Relaxed structures from a DFT study of one H2 molecule in amorphous InGaZnO4

They can include metastable forms, forms that only their symmetry keeps from distorting, and reference structures, such as a clean host or a free molecule. Many lattices were held, and may come from another functional. Learned potentials proposed many of the starting structures, and made any amorphous part.

A cell of the film (15 Ga, 15 In, 60 O and 15 Zn atoms), relaxed in r2SCAN+rVV10:
105
Lattice="10.7623 0.0658 0.0979 0.0632 10.8061 0.1781 0.0955 0.1814 10.9394" pbc="T T T"
In 1.59 4.716 0.126
In 9.933 1.986 0.249
O 7.656 8.467 0.351
O 2.807 10.591 0.396
O 3.421 2.394 0.538
In 6.444 4.641 0.583
O 8.526 0.461 0.732
O 6.283 2.577 0.801
O 0.218 6.237 0.999
O 0.069 8.915 0.975
Ga 4.036 0.759 1.126
In 3.786 6.855 1.079
Ga 9.469 5.181 1.294
O 10.567 3.631 1.444
O 5.665 10.683 1.526
O 2.869 4.921 1.764
O 0.149 0.883 1.883
O 5.788 6.298 1.874
Zn 7.371 7.521 1.986
In 1.609 10.056 2.04
O 2.622 8.16 2.27
O 7.867 4.042 2.404
Zn 3.38 3.045 2.493
Ga 6.746 2.538 2.586
O 8.874 6.418 2.645
Zn 10.649 7.554 2.723
O 3.225 0.981 2.778
In 9.107 10.704 2.879
O 7.546 9.093 3.211
In 0.108 2.49 3.309
O 5.192 3.307 3.348
Zn 6.059 10.325 3.427
O 7.29 1.063 3.532
Zn 5.36 5.399 3.524
Zn 2.014 5.195 3.557
Ga 8.398 5.136 3.943
O 1.936 3.264 3.97
O 10.01 9.053 3.997
O 3.704 5.94 4.221
O 0.926 6.66 4.16
Zn 2.751 7.904 4.159
O 1.692 9.992 4.285
Ga 3.2 0.138 4.421
O 9.85 4.124 4.423
O 9.915 0.962 4.463
O 4.632 9.727 4.467
O 6.781 5.005 4.867
Ga 8.206 8.566 4.904
Zn 5.547 3.339 5.283
O 8.869 6.801 5.328
Ga 10.826 10.158 5.428
Zn 8.125 1.121 5.478
O 6.505 7.964 5.588
O 3.53 1.171 5.847
Ga 10.688 6.813 5.803
Zn 2.5 2.786 5.864
O 3.42 7.951 5.939
Zn 3.841 5.806 6.105
O 8.729 9.909 6.146
Ga 5.022 8.947 6.181
O 6.647 2.201 6.336
Zn 10.009 3.881 6.304
O 4.103 3.76 6.517
In 7.119 6.25 6.596
O 0.501 8.258 6.59
O 9.062 2.284 6.855
O 6.063 10.356 6.863
O 0.966 3.036 7.03
O 0.593 10.727 7.018
O 10.576 5.565 7.15
In 5.035 1.235 7.414
O 5.257 6.014 7.527
O 2.526 5.77 7.589
O 8.048 4.804 7.778
In 2.477 7.798 7.793
Ga 7.643 3.001 7.925
In 7.671 9.724 8.042
In 10.502 1.5 8.116
Ga 1.248 4.547 8.107
O 4.366 8.738 8.179
Ga 10.832 9.321 8.268
O 7.547 7.602 8.375
In 4.496 4.328 8.607
O 3.594 0.918 8.817
O 5.967 2.799 8.823
In 9.273 6.033 9.018
O 9.468 10.37 9.03
In 5.593 7.344 9.185
O 1.658 9.117 9.223
O 2.606 3.751 9.353
O 10.294 7.802 9.43
O 8.726 2.423 9.483
O 0.152 4.727 9.599
O 6.596 10.763 9.623
Zn 3.511 9.871 9.661
O 0.781 1.567 9.806
Ga 2.588 1.907 9.972
Zn 7.102 1.613 10.349
O 5.079 5.596 10.277
O 2.466 6.85 10.407
Ga 0.877 7.828 10.66
O 4.879 8.549 10.811
O 8.358 5.527 10.854
Zn 9.319 9.74 10.917
Ga 6.293 9.722 11.121

A cell of the film with one added H2 (15 Ga, 2 H, 15 In, 60 O and 15 Zn atoms), relaxed in r2SCAN+rVV10:
107
Lattice="10.7623 0.0658 0.0979 0.0632 10.8061 0.1781 0.0955 0.1814 10.9394" pbc="T T T"
In 1.578 4.731 0.116
In 9.926 1.998 0.262
O 7.665 8.468 0.359
O 2.825 10.611 0.369
O 3.455 2.394 0.51
In 6.436 4.622 0.594
O 8.524 0.462 0.728
O 6.289 2.554 0.796
O 0.21 6.256 0.997
O 0.09 8.938 0.987
Ga 4.07 0.766 1.105
In 3.791 6.851 1.104
Ga 9.466 5.194 1.283
O 10.565 3.644 1.443
O 5.675 10.665 1.542
O 2.85 4.919 1.753
O 0.144 0.892 1.886
O 5.788 6.274 1.893
Zn 7.36 7.506 1.99
In 1.639 10.093 2.056
O 2.647 8.197 2.285
O 7.871 4.013 2.394
Zn 3.355 3.041 2.458
Ga 6.744 2.518 2.583
O 8.87 6.408 2.649
O 3.196 0.95 2.73
Zn 10.653 7.561 2.727
In 9.099 10.702 2.876
O 7.548 9.082 3.213
In 0.098 2.497 3.312
O 5.171 3.278 3.312
Zn 6.049 10.293 3.448
O 7.27 1.044 3.54
Zn 2.008 5.198 3.555
Zn 5.375 5.354 3.557
Ga 8.39 5.108 3.931
O 1.935 3.262 3.953
O 10.019 9.061 3.994
O 3.706 5.934 4.192
O 0.94 6.679 4.16
Zn 2.798 7.902 4.163
O 1.7 10.062 4.331
Ga 3.23 0.189 4.416
O 9.861 4.134 4.429
O 9.89 0.971 4.455
O 4.608 9.713 4.492
O 6.792 4.965 4.862
Ga 8.21 8.556 4.905
Zn 5.354 3.119 5.245
O 8.884 6.812 5.34
Ga 10.804 10.174 5.421
Zn 8.11 1.133 5.475
O 3.784 1.408 5.64
O 6.51 7.948 5.581
Ga 10.701 6.831 5.804
Zn 2.484 2.829 5.871
O 3.45 7.875 5.955
Zn 3.856 5.809 6.099
O 8.724 9.91 6.142
Ga 5.029 8.906 6.192
O 6.628 2.201 6.344
Zn 9.98 3.91 6.319
O 4.068 3.832 6.522
In 7.116 6.217 6.572
O 0.518 8.277 6.599
O 9.045 2.295 6.845
H 3.039 10.128 6.925
O 6.054 10.331 6.866
O 0.954 3.031 7.029
H 2.329 10.401 6.972
O 0.529 10.76 7.025
O 10.599 5.583 7.152
In 5.075 1.208 7.471
O 5.279 6.016 7.548
O 2.544 5.758 7.634
O 8.085 4.799 7.756
In 2.488 7.779 7.821
Ga 7.618 3.015 7.907
In 7.672 9.706 8.039
In 10.451 1.525 8.145
Ga 1.241 4.544 8.11
O 4.387 8.706 8.206
Ga 10.822 9.318 8.278
O 7.566 7.59 8.369
In 4.465 4.346 8.609
O 3.529 0.913 8.748
O 5.954 2.81 8.829
In 9.267 6.048 9.017
O 9.451 10.366 9.038
In 5.624 7.324 9.21
O 1.657 9.126 9.22
O 2.583 3.739 9.364
O 10.296 7.811 9.446
O 8.724 2.425 9.474
O 0.135 4.728 9.598
O 6.567 10.767 9.615
Zn 3.523 9.86 9.661
O 0.766 1.559 9.816
Ga 2.578 1.891 9.973
Zn 7.115 1.606 10.343
O 5.07 5.585 10.293
O 2.471 6.869 10.421
Ga 0.885 7.851 10.671
O 4.894 8.536 10.83
O 8.344 5.529 10.851
Zn 9.333 9.736 10.929
Ga 6.299 9.719 11.125

A cell of the film with one added H2 (15 Ga, 2 H, 15 In, 60 O and 15 Zn atoms), relaxed in r2SCAN+rVV10:
107
Lattice="10.7623 0.0658 0.0979 0.0632 10.8061 0.1781 0.0955 0.1814 10.9394" pbc="T T T"
In 1.571 4.706 0.128
In 9.937 1.978 0.248
O 7.642 8.454 0.363
O 2.817 10.567 0.415
O 3.43 2.389 0.532
In 6.435 4.604 0.521
O 8.531 0.458 0.737
O 6.298 2.558 0.799
O 0.198 6.226 0.994
Ga 4.032 0.755 1.136
In 3.765 6.84 1.079
O 10.815 8.977 1.064
Ga 9.449 5.162 1.3
O 10.576 3.622 1.443
O 5.663 10.686 1.549
O 2.862 4.909 1.759
O 5.808 6.214 1.821
O 0.157 0.878 1.884
Zn 7.38 7.501 1.99
In 1.6 10.043 2.038
O 2.525 8.108 2.271
O 7.904 4.035 2.397
Zn 3.379 3.043 2.488
Ga 6.768 2.551 2.581
O 8.877 6.417 2.652
Zn 10.663 7.546 2.711
O 3.207 0.992 2.782
H 5.233 7.959 2.774
In 9.134 10.697 2.88
H 4.875 8.433 3.239
O 7.573 9.11 3.209
In 0.107 2.489 3.311
O 5.199 3.286 3.341
Zn 6.116 10.389 3.448
O 7.343 1.095 3.536
Zn 5.341 5.372 3.49
Zn 2.005 5.186 3.553
Ga 8.398 5.13 3.943
O 1.933 3.263 3.968
O 10.035 9.045 4.003
O 3.697 5.93 4.206
O 0.914 6.641 4.174
Zn 2.647 7.889 4.179
O 1.714 9.974 4.293
Ga 3.19 0.172 4.436
O 9.85 4.122 4.435
O 9.941 0.957 4.474
O 4.696 9.858 4.54
O 6.77 5.018 4.849
Ga 8.215 8.574 4.904
Zn 5.557 3.352 5.277
O 8.864 6.806 5.332
Ga 10.838 10.152 5.435
Zn 8.139 1.121 5.488
O 6.51 7.988 5.592
Ga 10.676 6.81 5.815
O 3.488 1.185 5.883
Zn 2.49 2.814 5.862
O 3.436 7.978 5.91
Zn 3.85 5.822 6.085
Ga 5.036 8.976 6.202
O 8.741 9.91 6.152
O 6.649 2.212 6.331
Zn 9.997 3.884 6.315
O 4.106 3.77 6.503
In 7.115 6.26 6.587
O 0.511 8.256 6.589
O 9.063 2.278 6.866
O 6.081 10.375 6.904
O 0.958 3.047 7.031
O 0.603 10.72 7.027
O 10.564 5.569 7.162
In 5.026 1.255 7.41
O 5.25 6.035 7.509
O 2.519 5.778 7.563
O 8.04 4.805 7.767
In 2.482 7.808 7.768
Ga 7.64 3.002 7.929
In 10.515 1.501 8.116
Ga 1.245 4.558 8.106
In 7.683 9.728 8.06
O 4.367 8.742 8.175
Ga 10.837 9.318 8.276
O 7.547 7.603 8.375
In 4.489 4.343 8.582
O 3.604 0.913 8.832
O 5.962 2.81 8.823
In 9.266 6.03 9.016
O 9.476 10.373 9.04
In 5.594 7.351 9.185
O 1.665 9.103 9.223
O 2.605 3.759 9.343
O 10.289 7.8 9.424
O 8.726 2.425 9.487
O 0.146 4.719 9.595
Zn 3.508 9.868 9.669
O 6.602 10.746 9.653
O 0.792 1.565 9.809
Ga 2.597 1.922 9.963
O 5.066 5.594 10.244
Zn 7.118 1.591 10.354
O 2.454 6.835 10.408
Ga 0.868 7.819 10.659
O 8.356 5.514 10.845
O 4.867 8.536 10.823
Zn 9.303 9.732 10.922
Ga 6.278 9.714 11.148

A cell of the film with one added H2 (15 Ga, 2 H, 15 In, 60 O and 15 Zn atoms), relaxed in r2SCAN+rVV10:
107
Lattice="10.7623 0.0658 0.0979 0.0632 10.8061 0.1781 0.0955 0.1814 10.9394" pbc="T T T"
In 1.622 4.71 0.2
Ga 6.144 9.35 0.22
In 9.907 2.072 0.328
O 7.687 8.382 0.286
O 2.975 10.77 0.254
O 3.303 2.543 0.557
O 8.615 0.378 0.722
O 6.012 2.117 0.844
O 0.194 9.064 0.878
Ga 4.268 0.981 1.042
O 0.204 6.395 1.022
In 3.78 6.932 1.144
Ga 9.526 5.289 1.189
O 10.631 3.752 1.456
O 5.55 10.427 1.563
O 2.878 5.034 1.838
H 5.764 5.134 1.808
O 0.124 0.979 1.921
Zn 7.455 7.426 1.929
In 1.718 10.269 1.89
H 5.554 4.448 2.055
O 5.544 7.181 2.238
O 7.981 3.454 2.342
O 2.414 8.205 2.282
Zn 3.378 3.119 2.507
O 3.154 0.9 2.585
Ga 6.617 2.249 2.634
O 8.72 6.144 2.645
Zn 0.267 7.633 2.593
In 9.142 10.698 2.901
O 7.685 9.01 3.17
In 0.049 2.572 3.354
O 5.062 2.758 3.444
Zn 6.075 10.049 3.386
O 7.284 0.822 3.596
Ga 8.236 4.717 3.719
Zn 2.221 5.249 3.685
O 1.912 3.287 3.967
Zn 5.502 6.593 4.026
O 10.117 9.049 3.999
O 1.038 6.653 4.231
Zn 2.57 8.201 4.212
Ga 3.234 0.241 4.281
O 1.71 10.056 4.256
O 4.055 5.354 4.379
O 9.896 1.008 4.524
O 4.584 9.739 4.484
O 9.714 4.049 4.57
O 6.768 5.08 4.764
Ga 8.304 8.557 4.866
Zn 5.357 3.661 5.121
O 6.402 7.875 5.41
Ga 10.854 10.24 5.38
Zn 8.023 1.116 5.512
O 8.92 6.924 5.475
O 3.284 1.112 5.818
Zn 2.398 2.815 5.847
Ga 10.72 6.807 5.82
O 3.487 7.783 5.815
O 8.713 9.895 6.137
Zn 3.816 5.766 6.178
Ga 5.028 8.975 6.172
O 6.593 2.403 6.302
Zn 9.795 3.914 6.469
In 7.206 6.221 6.55
O 0.617 8.211 6.638
O 4.056 3.548 6.666
O 6.064 10.45 6.803
O 0.867 3.081 7.037
O 0.652 10.678 6.985
In 4.895 1.407 7.146
O 8.967 2.146 7.126
O 10.608 5.607 7.209
O 5.332 5.944 7.487
O 8.168 4.757 7.721
O 2.582 5.75 7.69
In 2.51 7.813 7.715
Ga 7.514 3.014 7.94
O 4.425 8.704 8.043
In 7.658 9.769 8.025
In 10.653 1.452 8.068
Ga 1.194 4.571 8.16
O 7.558 7.605 8.298
Ga 10.856 9.313 8.259
In 4.35 4.392 8.646
O 3.622 1.031 8.708
O 5.964 3.046 8.98
In 9.268 6.12 9.029
O 9.487 10.412 9.001
In 5.63 7.261 9.162
O 1.74 9.127 9.179
O 2.497 3.742 9.376
O 10.3 7.882 9.477
Zn 3.632 9.955 9.528
O 0.124 4.831 9.673
O 6.56 10.619 9.657
O 0.723 1.6 9.836
O 8.387 2.755 9.924
Ga 2.582 1.878 9.991
O 5.237 5.519 10.308
O 2.5 6.824 10.446
Zn 7.242 1.243 10.49
Ga 0.97 7.895 10.638
O 4.79 8.5 10.655
In 6.773 4.102 10.79
O 8.289 5.56 10.851
Zn 9.362 9.657 10.881

A cell of the film with one added H2 (15 Ga, 2 H, 15 In, 60 O and 15 Zn atoms), relaxed in r2SCAN+rVV10:
107
Lattice="10.7623 0.0658 0.0979 0.0632 10.8061 0.1781 0.0955 0.1814 10.9394" pbc="T T T"
In 9.787 2.09 0.212
In 1.713 4.541 0.158
O 7.71 8.412 0.327
In 6.67 4.296 0.35
O 2.899 10.689 0.473
O 8.453 0.416 0.592
O 2.842 2.406 0.786
O 5.736 2.317 0.875
O 0.089 8.902 0.951
Ga 4.177 0.982 1.106
O 0.409 6.276 1.081
In 3.835 6.832 1.09
Ga 9.653 5.307 1.172
O 10.573 3.683 1.441
O 5.606 10.501 1.46
O 2.942 4.991 1.785
O 5.845 6.262 1.776
O 10.723 0.987 1.884
Zn 7.442 7.393 1.923
In 1.525 10.102 1.938
O 7.71 3.681 2.238
O 2.632 8.21 2.301
Ga 6.398 2.36 2.648
Zn 3.419 3.147 2.593
O 8.892 6.23 2.66
Zn 10.712 7.549 2.807
In 8.958 10.739 2.788
O 4.086 1.211 2.938
In 0.15 2.463 3.248
O 7.572 9.011 3.192
Zn 5.454 5.465 3.443
Zn 5.95 10.141 3.354
O 7.135 0.93 3.527
O 5.176 3.493 3.463
Zn 2.059 5.276 3.542
Ga 8.328 4.773 3.692
O 10.123 9.213 3.887
O 1.935 3.298 3.95
O 1.635 10.857 3.97
Zn 3.3 7.933 4.088
O 3.791 5.998 4.187
O 0.779 6.479 4.18
Ga 3.324 0.294 4.339
O 9.749 1.111 4.457
O 9.722 3.919 4.467
O 4.488 9.595 4.475
H 1.482 8.754 4.636
O 6.88 5.041 4.808
Ga 8.181 8.608 4.928
Ga 10.837 10.431 5.176
Zn 5.666 3.443 5.347
H 1.63 8.623 5.369
Zn 8.021 1.115 5.506
O 8.946 7.016 5.521
O 6.473 7.988 5.586
Zn 2.537 2.805 5.796
O 3.479 1.123 5.919
Ga 10.72 6.683 5.894
Zn 3.87 5.792 6.09
O 3.467 7.83 6.058
O 8.682 9.993 6.095
Ga 5.001 8.909 6.299
O 6.714 2.255 6.379
Zn 9.863 3.698 6.355
O 4.123 3.748 6.454
In 7.192 6.266 6.544
O 6.021 10.389 6.839
O 0.667 10.46 6.824
O 0.718 7.829 6.944
O 0.977 2.911 6.968
O 10.536 5.351 7.171
O 9.047 2.181 7.314
In 4.982 1.244 7.426
O 5.318 5.979 7.496
O 2.591 5.564 7.641
O 7.996 4.801 7.821
In 10.777 1.265 7.958
In 2.614 7.591 8.018
In 7.686 9.74 7.991
Ga 7.557 3.027 8.121
Ga 1.215 4.405 8.122
O 4.463 8.666 8.247
Ga 0.129 9.073 8.165
O 7.612 7.616 8.343
In 4.41 4.327 8.552
O 5.811 2.727 8.809
O 3.528 0.872 8.862
O 9.564 10.311 8.935
In 9.307 6.017 8.997
In 5.727 7.221 9.217
O 2.585 3.593 9.347
O 1.708 9.093 9.29
O 10.286 7.773 9.566
O 6.598 10.693 9.591
O 0.179 4.689 9.662
Zn 3.585 9.834 9.711
O 0.631 1.527 9.791
Ga 2.463 1.784 10.062
O 8.155 2.975 10.063
O 5.231 5.419 10.233
O 2.54 6.76 10.339
Zn 6.959 1.453 10.498
Ga 0.963 7.791 10.691
O 4.89 8.451 10.779
Zn 9.366 9.668 10.835
O 8.407 5.707 10.895
Ga 6.318 9.606 11.084

A cell of the film with one added H2 (15 Ga, 2 H, 15 In, 60 O and 15 Zn atoms), relaxed in r2SCAN+rVV10:
107
Lattice="10.7623 0.0658 0.0979 0.0632 10.8061 0.1781 0.0955 0.1814 10.9394" pbc="T T T"
In 1.599 4.77 0.114
In 9.93 2.038 0.255
O 7.681 8.498 0.351
O 2.822 10.646 0.368
O 3.438 2.428 0.536
In 6.444 4.662 0.575
O 8.53 0.497 0.726
O 6.274 2.601 0.802
O 0.229 6.294 0.985
O 0.09 8.97 0.98
Ga 4.065 0.795 1.11
In 3.806 6.916 1.065
Ga 9.482 5.241 1.258
O 10.562 3.687 1.45
O 5.681 10.706 1.527
O 2.901 4.973 1.729
O 0.149 0.935 1.885
O 5.798 6.329 1.857
Zn 7.368 7.555 1.988
In 1.632 10.124 2.035
O 2.675 8.238 2.259
O 7.865 4.056 2.399
Zn 3.367 3.065 2.474
Ga 6.731 2.565 2.589
O 8.875 6.443 2.629
Zn 10.627 7.625 2.702
O 3.222 0.975 2.752
In 9.105 10.753 2.874
O 7.54 9.122 3.205
In 0.087 2.546 3.32
O 5.175 3.336 3.337
Zn 6.054 10.348 3.43
O 7.28 1.091 3.534
Zn 2.025 5.279 3.47
Zn 5.35 5.43 3.502
O 1.94 3.295 3.906
Ga 8.397 5.151 3.919
O 9.996 9.111 3.994
O 0.915 6.747 4.103
O 3.707 5.981 4.216
Zn 2.758 7.955 4.151
O 1.691 10.023 4.285
Ga 3.2 0.169 4.412
O 9.905 1.01 4.462
O 9.842 4.17 4.482
O 4.632 9.757 4.482
O 6.776 5.051 4.845
Ga 8.204 8.614 4.899
Zn 5.516 3.393 5.274
O 8.877 6.852 5.312
H 1.426 4.72 5.411
Ga 10.825 10.207 5.422
Zn 8.111 1.163 5.476
O 6.512 8.009 5.601
O 3.523 1.222 5.823
H 1.838 5.191 5.827
Ga 10.694 6.871 5.773
Zn 2.465 2.808 5.859
O 3.426 7.966 5.943
Zn 3.915 5.876 6.107
O 8.729 9.952 6.145
Ga 5.027 8.985 6.195
O 6.629 2.262 6.321
Zn 9.897 3.979 6.394
O 4.073 3.804 6.51
In 7.151 6.285 6.575
O 0.519 8.305 6.579
O 9.037 2.289 6.872
O 6.062 10.409 6.867
O 0.926 3.082 7.047
O 0.599 10.775 7.009
O 10.593 5.673 7.184
In 5.025 1.297 7.396
O 5.309 6.028 7.524
O 8.133 4.812 7.699
O 2.591 5.792 7.668
In 2.48 7.828 7.801
Ga 7.625 3.032 7.931
In 7.678 9.772 8.035
In 10.503 1.54 8.117
Ga 1.245 4.586 8.123
O 4.386 8.758 8.168
Ga 10.846 9.371 8.258
O 7.575 7.633 8.365
In 4.461 4.376 8.604
O 3.586 0.963 8.793
O 5.956 2.857 8.822
In 9.281 6.103 9.008
O 9.475 10.416 9.023
In 5.621 7.373 9.178
O 1.678 9.17 9.211
O 2.586 3.769 9.37
O 10.307 7.869 9.439
O 8.717 2.486 9.498
O 0.144 4.779 9.609
Zn 3.542 9.915 9.64
O 6.607 10.803 9.622
O 0.771 1.592 9.816
Ga 2.581 1.919 9.986
O 5.085 5.634 10.266
Zn 7.112 1.648 10.353
O 2.48 6.907 10.4
Ga 0.898 7.891 10.659
O 8.352 5.566 10.832
O 4.905 8.592 10.792
Zn 9.338 9.781 10.909
Ga 6.321 9.758 11.117

A cell of the film with one added H2 (15 Ga, 2 H, 15 In, 60 O and 15 Zn atoms), relaxed in r2SCAN+rVV10:
107
Lattice="11.1948 -0.2622 -0.1347 -0.2633 10.8024 -0.077 -0.1299 -0.0784 10.6733" pbc="T T T"
O 1.125 3.98 -0.032
O 5.079 0.631 0.067
O -0.116 10.025 0.094
O 10.195 1.851 0.181
O 7.853 10.21 0.19
O 7.165 2.786 0.338
O 3.893 3.099 0.317
O 9.489 7.607 0.279
O 3.733 6.387 0.607
Ga 0.119 7.426 0.619
Zn 8.388 1.28 0.74
Ga 3.185 8.175 0.696
Zn 6.346 9.058 0.73
Ga 9.444 9.4 0.713
Ga 5.533 6.131 0.837
Zn 8.284 6.251 0.831
Zn 2.699 4.729 0.873
Zn 0.444 1.022 0.994
In 10.515 3.91 1.053
In 3.461 1.119 1.36
O 1.586 8.084 1.567
O 4.642 8.88 1.567
O 6.777 7.317 1.729
O 5.631 4.65 1.854
O 8.602 4.731 1.955
O -0.122 6.13 1.957
Ga 7.192 3.507 2.107
O 9.576 9.935 2.48
O 8.45 1.888 2.598
O 2.482 4.749 2.82
O 2.98 10.473 2.755
O 0.901 1.192 2.864
O 10.97 3.289 2.978
Zn 10.212 1.281 3.24
O 3.349 2.337 3.209
In 1.548 6.708 3.272
Ga 1.547 3.087 3.45
Ga 4.323 9.158 3.386
O 6.132 2.76 3.469
Zn 1.2 10.217 3.503
In 4.564 4.185 3.597
Zn 9.838 5.364 3.575
Ga 6.947 7.097 3.572
O 8.777 7.168 3.837
Ga 9.747 8.75 3.875
O 3.237 7.752 4.072
O 0.372 8.583 4.123
O 5.253 -0.157 4.44
O 6.161 5.668 4.431
O 5.828 8.301 4.399
Ga 3.873 1.022 4.472
In 7.764 2.182 4.625
O 8.845 4.212 4.873
O 0.427 5.875 4.875
O 9.869 1.566 5.179
O 2.337 0.086 5.316
O 1.277 3.075 5.32
O 3.667 4.835 5.387
Zn 10.492 3.379 5.505
O 9.423 9.612 5.466
In 4.322 6.904 5.716
Zn 0.488 7.637 5.922
O 7.609 0.589 6.008
O 4.087 1.999 6.025
In 6.054 9.76 5.993
In 7.4 5.165 6.057
O 6.668 3.162 6.266
In 1.71 4.873 6.391
Ga 2.564 9.723 6.59
Ga 9.543 0.479 6.697
In 2.088 1.755 6.771
O 2.288 6.809 6.805
O 10.037 7.009 6.759
O 4.202 8.904 6.795
Ga 9.01 8.479 6.873
In 4.693 3.769 7.009
O 7.186 8.248 7.046
O 5.449 5.826 7.167
O 1.003 9.053 7.353
Ga 6.981 1.762 7.511
O -0.144 4.316 7.481
O 0.263 1.284 7.863
O 8.79 1.86 7.945
O 2.708 3.523 7.903
O 8.023 5.508 7.971
O 6.257 0.131 8.115
O 2.967 0.213 8.072
O 9.198 9.918 8.064
In 10.087 5.679 8.347
Zn 6.453 6.918 8.48
Zn 1.871 7.532 8.521
H 3.801 5.984 8.568
O 5.886 2.956 8.676
In 10.494 2.599 8.901
Zn 7.406 9.774 8.855
In 4.352 10.011 8.991
In 0.751 10.42 8.989
H 3.51 5.911 9.262
Zn 7.475 4.163 9.414
O 5.87 8.559 9.516
Zn 2.292 2.815 9.644
O 0.435 6.84 9.589
O 2.723 8.837 9.72
O 9.444 4.29 9.854
O 6.628 5.793 10.171
Ga 5.353 2.326 10.332
O 1.877 1.065 10.488

A cell of the film with one added H2 (15 Ga, 2 H, 15 In, 60 O and 15 Zn atoms), relaxed in r2SCAN+rVV10:
107
Lattice="11.1948 -0.2622 -0.1347 -0.2633 10.8024 -0.077 -0.1299 -0.0784 10.6733" pbc="T T T"
O 1.143 3.948 0.025
O 5.103 0.573 0.125
O -0.079 9.974 0.138
O 10.217 1.811 0.225
O 7.879 10.181 0.219
O 9.508 7.573 0.317
O 7.178 2.747 0.384
O 3.919 3.045 0.364
O 3.78 6.329 0.391
Ga 0.132 7.386 0.675
Ga 3.214 8.093 0.693
Ga 9.467 9.367 0.735
Zn 8.411 1.249 0.788
Ga 5.55 6.104 0.838
Zn 6.346 9.043 0.803
Zn 2.745 4.717 0.874
Zn 8.303 6.227 0.883
Zn 0.464 0.979 1.037
In 10.532 3.876 1.101
In 3.473 1.083 1.404
O 1.64 7.982 1.6
O 4.636 8.757 1.644
O 6.789 7.279 1.77
O 5.629 4.642 1.891
O 8.613 4.699 1.997
O -0.135 6.106 2.028
Ga 7.198 3.49 2.138
O 9.616 9.899 2.506
O 8.497 1.886 2.636
O 2.522 4.737 2.831
H 7.332 10.189 2.755
O 2.986 10.433 2.792
O 0.926 1.172 2.904
O 11.007 3.278 3.029
H 6.633 10.337 3.007
Zn 10.249 1.278 3.286
O 3.371 2.309 3.257
In 1.555 6.662 3.33
O 6.15 2.716 3.49
Ga 1.582 3.073 3.489
Ga 4.284 9.091 3.451
In 4.592 4.157 3.647
Zn 9.837 5.345 3.616
Ga 6.939 7.056 3.616
Zn 1.204 10.193 3.551
O 8.773 7.143 3.881
Ga 9.756 8.716 3.91
O 3.196 7.73 4.191
O 0.379 8.553 4.162
O 4.958 10.576 4.433
Ga 3.876 0.993 4.525
O 6.205 5.599 4.469
O 5.796 8.221 4.481
In 7.792 2.168 4.66
O 8.875 4.183 4.921
O 0.46 5.854 4.954
O 9.889 1.534 5.223
O 2.34 0.061 5.361
O 1.304 3.049 5.363
O 3.685 4.805 5.429
Zn 10.521 3.349 5.549
O 9.415 9.574 5.502
In 4.318 6.871 5.818
O 7.611 0.556 6.031
Zn 0.503 7.61 5.976
In 6.066 9.715 6.044
O 4.102 1.972 6.076
In 7.418 5.13 6.107
O 6.681 3.128 6.301
In 1.733 4.835 6.461
Ga 2.581 9.695 6.628
Ga 9.55 0.442 6.734
In 2.103 1.73 6.824
O 10.05 6.975 6.809
O 2.352 6.734 6.94
Ga 9.024 8.442 6.918
O 4.215 8.879 6.871
In 4.708 3.746 7.067
O 7.199 8.217 7.117
O 5.453 5.785 7.246
O 1.029 9.004 7.384
Ga 6.992 1.722 7.542
O -0.127 4.274 7.532
O 0.283 1.247 7.908
O 8.801 1.82 7.98
O 2.733 3.499 7.966
O 8.045 5.463 8.012
O 2.979 0.184 8.111
O 9.217 9.885 8.103
O 6.275 0.091 8.155
In 10.103 5.639 8.395
Zn 6.458 6.879 8.543
Zn 1.887 7.493 8.599
O 5.907 2.906 8.719
In 10.507 2.556 8.945
Zn 7.418 9.732 8.902
In 4.366 9.972 9.029
In 0.777 10.379 9.029
Zn 7.498 4.116 9.451
O 0.441 6.8 9.645
O 5.873 8.523 9.587
Zn 2.304 2.779 9.699
O 2.713 8.835 9.766
O 9.463 4.245 9.899
O 6.681 5.753 10.212
Ga 5.373 2.268 10.373
O 1.892 1.03 10.53
